Relaxed structures: V(110) on TiAl-ended Ti3AlN(001) (antiperovskite structure)

The metal film is strained to fit the substrate, and the learned potential PET-MAD placed it. DFT then relaxed the substrate's upper half and the film's two nearest planes, with the rest of the film rigid.

The interface (6 Al, 6 N, 18 Ti and 32 V atoms), relaxed in r2SCAN+rVV10:
62
Lattice="4.1047 4.1047 0 -8.2094 4.1047 0 0 0 26.0178" pbc="T T F"
N -2.052 2.053 5.5
N 2.053 2.053 5.5
N -2.052 6.157 5.5
Ti -4.104 2.052 5.82
Ti 0.001 2.052 5.82
Ti -6.157 4.105 5.819
Ti -2.052 4.105 5.819
Ti 2.052 4.105 5.819
Ti -4.104 6.157 5.82
Al 0 0 7.698
Ti -2.052 2.052 7.698
Ti 2.052 2.052 7.698
Al -4.105 4.105 7.698
Al 0 4.105 7.698
Ti -2.052 6.157 7.698
N -2.048 2.048 9.77
Ti 0.001 2.026 9.774
Ti -4.104 2.078 9.768
N 2.046 2.059 9.771
Ti -6.135 4.108 9.769
Ti -2.03 4.109 9.783
Ti 2.024 4.108 9.775
Ti -4.103 6.181 9.784
N -2.053 6.159 9.797
Al -4.178 4.031 11.794
Al 0.048 4.142 11.849
Al 0.037 0.06 11.851
Ti -2.036 2.144 11.871
Ti -2.097 6.123 11.895
Ti -6.06 6.184 11.873
V -0.386 1.704 13.988
V 1.678 3.738 13.989
V -3.413 1.949 14.077
V -1.305 4.015 14.124
V -6.282 4.821 14.08
V -4.216 6.938 14.135
V -3.793 4.449 14.283
V -1.789 6.445 14.394
V 0.441 2.522 16.162
V -2.153 2.973 16.188
V -7.32 4.046 16.191
V 2.494 4.575 16.162
V -0.085 5.021 16.189
V -5.264 6.083 16.19
V -4.766 3.469 16.274
V -2.737 5.499 16.285
V -0.609 1.471 18.269
V -3.175 1.984 18.269
V 1.443 3.523 18.269
V -1.122 4.037 18.269
V -3.688 4.55 18.269
V -6.253 5.063 18.269
V -1.635 6.602 18.269
V -4.201 7.115 18.269
V 0.417 2.497 20.373
V -2.149 3.01 20.373
V -4.714 3.523 20.373
V -7.279 4.036 20.373
V 2.469 4.55 20.373
V -0.096 5.063 20.373
V -2.662 5.576 20.373
V -5.227 6.089 20.373

The substrate's slab alone (6 Al, 6 N and 18 Ti atoms), relaxed in r2SCAN+rVV10:
30
Lattice="4.1047 4.1047 0 -8.2094 4.1047 0 0 0 26.0178" pbc="T T F"
N -2.052 2.053 5.5
N 2.053 2.053 5.5
N -2.052 6.157 5.5
Ti -4.104 2.052 5.82
Ti 0.001 2.052 5.82
Ti -6.157 4.105 5.819
Ti -2.052 4.105 5.819
Ti 2.052 4.105 5.819
Ti -4.104 6.157 5.82
Al 0 0 7.698
Ti -2.052 2.052 7.698
Ti 2.052 2.052 7.698
Al -4.105 4.105 7.698
Al 0 4.105 7.698
Ti -2.052 6.157 7.698
Ti -4.105 2.052 9.75
N -2.052 2.052 9.75
Ti 0 2.052 9.75
N 2.052 2.052 9.75
Ti -6.157 4.105 9.75
Ti -2.052 4.105 9.75
Ti 2.052 4.105 9.75
Ti -4.105 6.157 9.75
N -2.052 6.157 9.75
Al 0 -0.001 11.758
Ti -2.053 2.052 11.779
Ti 2.052 2.052 11.779
Al -4.104 4.104 11.758
Al 0 4.104 11.758
Ti -2.053 6.157 11.779

The strained film alone (32 V atoms), relaxed in r2SCAN+rVV10:
32
Lattice="4.1047 4.1047 0 -8.2094 4.1047 0 0 0 26.0178" pbc="T T F"
V -0.829 1.451 14.212
V -3.394 1.964 14.212
V 1.223 3.503 14.212
V -1.342 4.016 14.212
V -3.908 4.529 14.212
V -6.473 5.042 14.212
V -1.855 6.582 14.212
V -4.421 7.095 14.212
V 0.197 2.478 16.165
V -2.368 2.991 16.165
V -4.934 3.504 16.165
V -7.499 4.017 16.165
V 2.25 4.53 16.165
V -0.316 5.043 16.165
V -2.881 5.556 16.165
V -5.447 6.069 16.165
V -0.827 1.452 18.239
V -3.393 1.965 18.239
V 1.225 3.504 18.239
V -1.34 4.017 18.239
V -3.906 4.53 18.239
V -6.471 5.043 18.239
V -1.853 6.583 18.239
V -4.419 7.096 18.239
V 0.199 2.478 20.343
V -2.366 2.991 20.343
V -4.932 3.504 20.343
V -7.497 4.017 20.343
V 2.251 4.53 20.343
V -0.314 5.043 20.343
V -2.88 5.556 20.343
V -5.445 6.07 20.343
